Relaxed structures from a DFT study of SiMe3(NMe2) adsorbed on chlorinated rutile TiO2(110), with 2.6 terminal Cl and 2.6 bridging Cl per nm²

They can include metastable forms and reference structures, such as a clean host or a free molecule. Learned potentials proposed many of the starting structures, and made any amorphous part.

A slab (C5Cl6H27NO75SiTi36), relaxed in r2SCAN+rVV10 with the first 54 atoms held:
151
Lattice="10.9719 0 0 3.3121 10.4601 0 0 0 32" pbc="T T F"
H 0.694 0.504 5
H 3.074 2.247 5
H 5.455 3.991 5
H 7.835 5.734 5
H 10.216 7.477 5
H 12.597 9.221 5
H 6.2 1.511 5.433
O 2.484 1.582 5.391
O 4.865 3.325 5.391
H 8.581 3.255 5.433
H 10.962 4.998 5.433
O 7.245 5.068 5.391
H 2.371 6.741 5.433
O 9.626 6.812 5.391
H 4.751 8.485 5.433
O 12.007 8.555 5.391
H 7.132 10.228 5.433
O 3.415 10.299 5.391
O 6.676 0.872 6.001
O 9.057 2.615 6.001
O 11.438 4.358 6.001
O 2.846 6.102 6.001
O 5.227 7.845 6.001
O 7.608 9.588 6.001
Ti 0 0 7.27
Ti 5.486 0 7.27
O 9.032 0.152 7.27
O 4.321 1.591 7.27
Ti 2.381 1.743 7.27
Ti 7.867 1.743 7.27
O 11.413 1.895 7.27
O 6.701 3.335 7.27
Ti 4.761 3.487 7.27
Ti 10.247 3.487 7.27
O 2.821 3.639 7.27
O 9.082 5.078 7.27
Ti 1.656 5.23 7.27
Ti 7.142 5.23 7.27
O 5.202 5.382 7.27
O 11.463 6.821 7.27
Ti 4.037 6.973 7.27
Ti 9.523 6.973 7.27
O 7.583 7.125 7.27
O 2.871 8.565 7.27
Ti 6.417 8.717 7.27
Ti 11.903 8.717 7.27
O 9.963 8.869 7.27
O 5.252 10.308 7.27
O 6.676 0.872 8.538
O 9.057 2.615 8.538
O 11.438 4.358 8.538
O 2.846 6.102 8.538
O 5.227 7.845 8.538
O 7.608 9.588 8.538
O 0.028 -0.001 9.271
O 2.419 1.746 9.303
O 4.762 3.455 9.3
O 7.164 5.218 9.28
O 9.55 6.973 9.296
O 11.905 8.7 9.286
Ti 5.908 4.309 10.447
Ti 13.106 9.571 10.371
O 8.628 0.71 10.531
Ti 1.293 0.926 10.485
O 10.999 2.454 10.536
Ti 9.071 2.621 10.543
O 7.137 2.751 10.546
O 2.417 4.203 10.541
O 9.504 4.49 10.543
O 4.801 5.947 10.524
Ti 2.857 6.095 10.54
Ti 8.36 6.117 10.475
O 11.894 6.248 10.536
O 7.182 7.688 10.531
O 3.297 7.993 10.532
O 9.566 9.437 10.548
Ti 7.611 9.591 10.522
O 5.689 9.732 10.539
Ti 6.697 0.85 10.563
O 4.766 1.01 10.575
Ti 11.463 4.346 10.586
Ti 5.237 7.833 10.636
Ti 10.677 7.786 10.624
Ti 3.6 2.62 10.733
O 2.382 1.722 11.847
O 4.801 3.5 11.842
O 7.165 5.214 11.774
O 9.531 6.961 11.828
O 11.924 8.724 11.829
O 14.279 10.451 11.768
O 11.463 4.364 12.501
O 2.853 6.093 12.489
O 5.238 7.839 12.535
O 7.614 9.57 12.509
O 6.719 0.87 12.586
O 9.064 2.588 12.569
Ti 7.161 5.221 13.542
Ti 3.335 10.45 13.53
Ti 11.905 8.728 13.649
Ti 7.892 1.753 13.691
O 11.412 1.865 13.818
O 9.08 5.068 13.824
O 5.261 5.393 13.792
Ti 3.948 6.893 13.776
O 7.571 7.083 13.819
O 2.891 8.583 13.814
Ti 6.481 8.734 13.809
O 5.223 10.277 13.815
O 9.069 0.143 13.88
O 4.341 1.601 13.88
O 6.748 3.343 13.857
O 2.854 3.599 13.868
Ti 10.402 3.579 13.852
O 11.472 6.859 13.887
O 9.995 8.861 13.86
Ti 8.69 10.399 13.885
Ti 2.373 1.727 14.034
Ti 4.782 3.508 14.024
Ti 1.695 5.234 13.954
Ti 9.534 6.955 14.015
O 11.477 4.371 15.034
O 2.879 6.102 15.004
O 7.588 9.557 14.999
Cl 6.664 0.803 15.665
Cl 9.124 2.643 15.656
Cl 5.228 7.828 15.664
H 12.973 8.008 16.018
H 11.312 8.731 16.117
Cl 4.875 3.706 16.241
Cl 9.387 6.906 16.245
Cl 2.236 1.602 16.251
H 12.76 9.752 16.386
C 12.337 8.752 16.502
H 1.853 4.952 17.389
H 3.022 6.252 17.634
C 2.212 5.697 18.109
Si 12.254 8.296 18.336
H 10.588 5.143 18.367
N 12.112 6.58 18.52
H 3.755 8.418 18.595
H 9.853 8.864 18.626
H 2.629 5.153 18.968
H 13.969 9.964 18.955
H 10.904 10.224 18.997
C 10.986 5.874 19.083
C 2.893 8.883 19.079
C 10.79 9.143 19.111
H 10.184 6.561 19.345
H 11.28 5.323 19.987
H 2.943 8.656 20.146
H 10.705 8.93 20.179

A slab (C5Cl6H27NO75SiTi36), relaxed in r2SCAN+rVV10 with the first 54 atoms held:
151
Lattice="10.9719 0 0 3.3121 10.4601 0 0 0 32" pbc="T T F"
H 0.694 0.504 5
H 3.074 2.247 5
H 5.455 3.991 5
H 7.835 5.734 5
H 10.216 7.477 5
H 12.597 9.221 5
H 6.2 1.511 5.433
O 2.484 1.582 5.391
O 4.865 3.325 5.391
H 8.581 3.255 5.433
H 10.962 4.998 5.433
O 7.245 5.068 5.391
H 2.371 6.741 5.433
O 9.626 6.812 5.391
H 4.751 8.485 5.433
O 12.007 8.555 5.391
H 7.132 10.228 5.433
O 3.415 10.299 5.391
O 6.676 0.872 6.001
O 9.057 2.615 6.001
O 11.438 4.358 6.001
O 2.846 6.102 6.001
O 5.227 7.845 6.001
O 7.608 9.588 6.001
Ti 0 0 7.27
Ti 5.486 0 7.27
O 9.032 0.152 7.27
O 4.321 1.591 7.27
Ti 2.381 1.743 7.27
Ti 7.867 1.743 7.27
O 11.413 1.895 7.27
O 6.701 3.335 7.27
Ti 4.761 3.487 7.27
Ti 10.247 3.487 7.27
O 2.821 3.639 7.27
O 9.082 5.078 7.27
Ti 1.656 5.23 7.27
Ti 7.142 5.23 7.27
O 5.202 5.382 7.27
O 11.463 6.821 7.27
Ti 4.037 6.973 7.27
Ti 9.523 6.973 7.27
O 7.583 7.125 7.27
O 2.871 8.565 7.27
Ti 6.417 8.717 7.27
Ti 11.903 8.717 7.27
O 9.963 8.869 7.27
O 5.252 10.308 7.27
O 6.676 0.872 8.538
O 9.057 2.615 8.538
O 11.438 4.358 8.538
O 2.846 6.102 8.538
O 5.227 7.845 8.538
O 7.608 9.588 8.538
O 0.03 0.009 9.28
O 2.416 1.74 9.313
O 4.769 3.46 9.305
O 7.161 5.226 9.286
O 9.537 6.982 9.301
O 11.894 8.711 9.285
Ti 5.947 4.373 10.421
Ti 13.107 9.556 10.384
O 8.629 0.711 10.541
Ti 1.24 0.916 10.484
O 10.991 2.429 10.52
O 7.129 2.759 10.548
O 2.428 4.198 10.537
O 9.482 4.491 10.512
O 4.823 5.947 10.52
Ti 8.389 6.129 10.536
O 11.89 6.255 10.527
O 3.302 8.014 10.488
Ti 7.607 9.587 10.547
Ti 6.702 0.864 10.607
O 4.757 1.018 10.579
Ti 3.597 2.627 10.622
Ti 9.067 2.628 10.563
Ti 11.46 4.357 10.627
Ti 2.846 6.093 10.586
O 7.173 7.687 10.557
Ti 10.68 7.792 10.592
O 9.564 9.441 10.572
O 5.681 9.743 10.55
Ti 5.225 7.845 10.681
O 7.172 5.198 11.797
O 9.541 6.953 11.834
O 11.945 8.703 11.811
O 3.309 10.432 11.8
O 2.385 1.749 11.861
O 4.781 3.492 11.858
O 11.372 4.308 12.431
O 2.919 6.187 12.431
O 7.577 9.566 12.513
O 6.741 0.911 12.591
O 9.072 2.622 12.586
O 5.17 7.851 12.569
Ti 10.966 0.01 13.578
Ti 7.161 5.26 13.582
Ti 11.898 8.69 13.617
Ti 7.947 1.767 13.715
O 4.349 1.58 13.818
Ti 2.381 1.697 13.818
O 11.411 1.884 13.794
Ti 4.834 3.462 13.778
O 5.25 5.391 13.783
Ti 3.821 6.826 13.802
O 7.536 7.09 13.824
Ti 6.463 8.687 13.835
O 9.97 8.912 13.813
O 9.063 0.154 13.932
O 6.75 3.361 13.915
Ti 10.514 3.701 13.879
O 9.106 5.101 13.893
O 2.849 8.583 13.936
O 5.199 10.297 13.882
Ti 8.693 10.368 13.889
O 2.902 3.564 14
O 11.425 6.966 14.018
Ti 9.617 6.975 14.063
O 7.568 9.565 15.001
O 11.591 4.358 15.179
O 2.917 5.998 15.204
Cl 6.653 0.812 15.677
Cl 9.158 2.668 15.665
Ti 2.353 4.398 15.676
Cl 5.227 7.824 15.678
Cl 2.155 1.818 16.227
Cl 4.758 3.773 16.237
Cl 9.289 7.06 16.294
H 11.894 7.346 16.535
H 13.481 8.129 16.585
C 12.66 7.753 17.195
H 10.855 5.214 17.487
H 11.215 3.492 17.669
H 12.212 8.587 17.742
N 1.938 4.763 17.865
H 4.712 6.152 17.882
C 11.449 4.49 18.041
Si 2.305 6.489 18.414
H 2.367 2.814 18.581
H 3.735 3.929 18.653
C 4.138 6.585 18.702
C 2.662 3.841 18.786
H 4.431 7.635 18.779
H 11.189 4.538 19.102
H 4.429 6.088 19.629
H 2.403 4.071 19.825
H 11.292 6.852 19.88
C 12.369 6.756 20.028
H 12.723 7.705 20.444
H 12.549 5.988 20.781

A slab (C5Cl6H27NO75SiTi36), relaxed in r2SCAN+rVV10 with the first 54 atoms held:
151
Lattice="10.9719 0 0 3.3121 10.4601 0 0 0 32" pbc="T T F"
H 0.694 0.504 5
H 3.074 2.247 5
H 5.455 3.991 5
H 7.835 5.734 5
H 10.216 7.477 5
H 12.597 9.221 5
H 6.2 1.511 5.433
O 2.484 1.582 5.391
O 4.865 3.325 5.391
H 8.581 3.255 5.433
H 10.962 4.998 5.433
O 7.245 5.068 5.391
H 2.371 6.741 5.433
O 9.626 6.812 5.391
H 4.751 8.485 5.433
O 12.007 8.555 5.391
H 7.132 10.228 5.433
O 3.415 10.299 5.391
O 6.676 0.872 6.001
O 9.057 2.615 6.001
O 11.438 4.358 6.001
O 2.846 6.102 6.001
O 5.227 7.845 6.001
O 7.608 9.588 6.001
Ti 0 0 7.27
Ti 5.486 0 7.27
O 9.032 0.152 7.27
O 4.321 1.591 7.27
Ti 2.381 1.743 7.27
Ti 7.867 1.743 7.27
O 11.413 1.895 7.27
O 6.701 3.335 7.27
Ti 4.761 3.487 7.27
Ti 10.247 3.487 7.27
O 2.821 3.639 7.27
O 9.082 5.078 7.27
Ti 1.656 5.23 7.27
Ti 7.142 5.23 7.27
O 5.202 5.382 7.27
O 11.463 6.821 7.27
Ti 4.037 6.973 7.27
Ti 9.523 6.973 7.27
O 7.583 7.125 7.27
O 2.871 8.565 7.27
Ti 6.417 8.717 7.27
Ti 11.903 8.717 7.27
O 9.963 8.869 7.27
O 5.252 10.308 7.27
O 6.676 0.872 8.538
O 9.057 2.615 8.538
O 11.438 4.358 8.538
O 2.846 6.102 8.538
O 5.227 7.845 8.538
O 7.608 9.588 8.538
O 2.419 1.745 9.303
O 4.763 3.454 9.3
O 7.164 5.218 9.281
O 9.55 6.972 9.296
O 11.906 8.7 9.286
O 3.34 10.459 9.271
Ti 5.908 4.308 10.446
Ti 13.107 9.571 10.371
O 8.628 0.709 10.531
Ti 1.293 0.925 10.486
O 10.999 2.453 10.536
Ti 9.07 2.62 10.543
O 7.138 2.75 10.547
O 2.417 4.202 10.541
O 9.504 4.489 10.544
O 4.801 5.946 10.524
Ti 2.858 6.093 10.54
Ti 8.36 6.117 10.476
O 11.894 6.247 10.536
O 7.183 7.687 10.531
O 3.298 7.992 10.532
O 9.566 9.436 10.548
Ti 7.611 9.59 10.522
O 5.689 9.732 10.54
Ti 6.698 0.848 10.563
O 4.766 1.009 10.575
Ti 11.463 4.344 10.586
Ti 5.237 7.832 10.636
Ti 10.678 7.784 10.623
Ti 3.6 2.619 10.733
O 2.382 1.721 11.847
O 4.801 3.499 11.842
O 7.165 5.213 11.774
O 9.532 6.96 11.828
O 11.924 8.723 11.829
O 14.278 10.45 11.768
O 11.464 4.362 12.501
O 2.854 6.092 12.489
O 5.238 7.837 12.535
O 7.615 9.569 12.509
O 6.72 0.868 12.587
O 9.065 2.585 12.57
Ti 7.162 5.219 13.541
Ti 3.335 10.448 13.531
Ti 11.906 8.725 13.648
Ti 7.893 1.751 13.692
O 11.412 1.863 13.818
O 9.08 5.066 13.823
O 5.262 5.391 13.792
Ti 3.949 6.891 13.776
O 7.571 7.081 13.818
O 2.891 8.581 13.816
Ti 6.481 8.733 13.808
O 5.223 10.275 13.815
O 9.069 0.14 13.884
O 4.342 1.599 13.88
O 6.749 3.341 13.856
O 2.855 3.597 13.869
Ti 10.402 3.577 13.852
O 11.473 6.858 13.888
O 9.996 8.859 13.861
Ti 8.691 10.397 13.885
Ti 2.373 1.726 14.034
Ti 4.783 3.505 14.024
Ti 1.696 5.232 13.953
Ti 9.534 6.954 14.014
O 11.478 4.369 15.033
O 2.88 6.099 15.003
O 7.588 9.555 14.999
Cl 6.666 0.8 15.665
Cl 9.124 2.642 15.656
Cl 5.229 7.826 15.664
H 12.982 8 16.023
H 11.322 8.72 16.131
Cl 4.877 3.703 16.241
Cl 9.385 6.903 16.244
Cl 2.237 1.601 16.251
H 12.769 9.736 16.42
C 12.345 8.734 16.52
H 1.872 4.905 17.365
H 3.034 6.208 17.626
C 2.223 5.648 18.092
H 10.596 5.087 18.311
Si 12.259 8.243 18.346
N 12.116 6.523 18.501
H 3.759 8.357 18.614
H 9.858 8.806 18.64
H 2.636 5.099 18.95
C 10.985 5.809 19.042
H 13.974 9.896 19.006
H 10.908 10.159 19.039
C 2.896 8.813 19.105
C 10.794 9.076 19.133
H 10.179 6.491 19.305
H 11.271 5.245 19.941
H 2.944 8.562 20.167
H 10.706 8.843 20.196

A slab (C5Cl6H27NO75SiTi36), relaxed in r2SCAN+rVV10 with the first 54 atoms held:
151
Lattice="10.9719 0 0 3.3121 10.4601 0 0 0 32" pbc="T T F"
H 0.694 0.504 5
H 3.074 2.247 5
H 5.455 3.991 5
H 7.835 5.734 5
H 10.216 7.477 5
H 12.597 9.221 5
H 6.2 1.511 5.433
O 2.484 1.582 5.391
O 4.865 3.325 5.391
H 8.581 3.255 5.433
H 10.962 4.998 5.433
O 7.245 5.068 5.391
H 2.371 6.741 5.433
O 9.626 6.812 5.391
H 4.751 8.485 5.433
O 12.007 8.555 5.391
H 7.132 10.228 5.433
O 3.415 10.299 5.391
O 6.676 0.872 6.001
O 9.057 2.615 6.001
O 11.438 4.358 6.001
O 2.846 6.102 6.001
O 5.227 7.845 6.001
O 7.608 9.588 6.001
Ti 0 0 7.27
Ti 5.486 0 7.27
O 9.032 0.152 7.27
O 4.321 1.591 7.27
Ti 2.381 1.743 7.27
Ti 7.867 1.743 7.27
O 11.413 1.895 7.27
O 6.701 3.335 7.27
Ti 4.761 3.487 7.27
Ti 10.247 3.487 7.27
O 2.821 3.639 7.27
O 9.082 5.078 7.27
Ti 1.656 5.23 7.27
Ti 7.142 5.23 7.27
O 5.202 5.382 7.27
O 11.463 6.821 7.27
Ti 4.037 6.973 7.27
Ti 9.523 6.973 7.27
O 7.583 7.125 7.27
O 2.871 8.565 7.27
Ti 6.417 8.717 7.27
Ti 11.903 8.717 7.27
O 9.963 8.869 7.27
O 5.252 10.308 7.27
O 6.676 0.872 8.538
O 9.057 2.615 8.538
O 11.438 4.358 8.538
O 2.846 6.102 8.538
O 5.227 7.845 8.538
O 7.608 9.588 8.538
O 2.419 1.745 9.303
O 4.763 3.454 9.3
O 7.164 5.217 9.28
O 9.55 6.972 9.296
O 11.906 8.7 9.286
O 3.34 10.458 9.271
Ti 5.908 4.308 10.447
Ti 13.107 9.569 10.371
O 8.628 0.708 10.531
Ti 1.293 0.925 10.486
O 10.999 2.453 10.536
Ti 9.071 2.619 10.543
O 7.138 2.749 10.547
O 2.417 4.202 10.541
O 9.504 4.489 10.544
O 4.801 5.946 10.524
Ti 2.858 6.094 10.54
Ti 8.361 6.116 10.475
O 11.894 6.247 10.536
O 7.183 7.687 10.531
O 3.298 7.992 10.533
O 9.566 9.436 10.548
Ti 7.612 9.59 10.523
O 5.689 9.731 10.54
Ti 6.698 0.849 10.564
O 4.766 1.008 10.575
Ti 11.463 4.345 10.586
Ti 5.238 7.832 10.636
Ti 10.677 7.785 10.623
Ti 3.6 2.619 10.733
O 2.382 1.721 11.847
O 4.801 3.499 11.842
O 7.165 5.213 11.773
O 9.532 6.96 11.827
O 11.924 8.723 11.829
O 14.278 10.45 11.769
O 11.464 4.362 12.501
O 2.853 6.091 12.488
O 5.238 7.837 12.535
O 7.615 9.568 12.509
O 6.72 0.868 12.587
O 9.065 2.585 12.57
Ti 7.162 5.218 13.541
Ti 3.335 10.448 13.532
Ti 11.906 8.726 13.648
Ti 7.892 1.751 13.692
O 11.412 1.863 13.818
O 9.08 5.065 13.822
O 5.261 5.391 13.792
Ti 3.948 6.891 13.776
O 7.571 7.08 13.818
O 2.892 8.581 13.815
Ti 6.481 8.732 13.809
O 5.223 10.275 13.816
O 9.069 0.139 13.885
O 4.341 1.598 13.88
O 6.749 3.34 13.855
O 2.855 3.597 13.869
Ti 10.402 3.576 13.851
O 11.472 6.857 13.887
O 9.996 8.858 13.86
Ti 8.691 10.396 13.885
Ti 2.374 1.725 14.035
Ti 4.783 3.506 14.024
Ti 1.695 5.231 13.953
Ti 9.535 6.953 14.012
O 11.477 4.369 15.033
O 2.88 6.099 15.003
O 7.588 9.555 14.999
Cl 6.666 0.8 15.665
Cl 9.124 2.643 15.656
Cl 5.229 7.825 15.664
H 12.983 8 16.016
H 11.32 8.714 16.13
Cl 4.878 3.702 16.241
Cl 9.384 6.902 16.242
Cl 2.236 1.602 16.251
H 12.764 9.731 16.429
C 12.344 8.727 16.519
H 1.923 4.877 17.36
H 3.063 6.2 17.615
C 2.259 5.631 18.083
H 10.631 5.043 18.27
Si 12.263 8.215 18.339
N 12.137 6.492 18.48
H 3.763 8.354 18.6
H 9.858 8.756 18.65
H 2.677 5.095 18.947
C 11.008 5.763 19.007
H 13.961 9.877 19.016
C 2.897 8.791 19.101
C 10.794 9.027 19.141
H 10.9 10.112 19.059
H 10.194 6.437 19.27
H 11.293 5.196 19.905
H 2.951 8.528 20.159
H 10.713 8.782 20.201
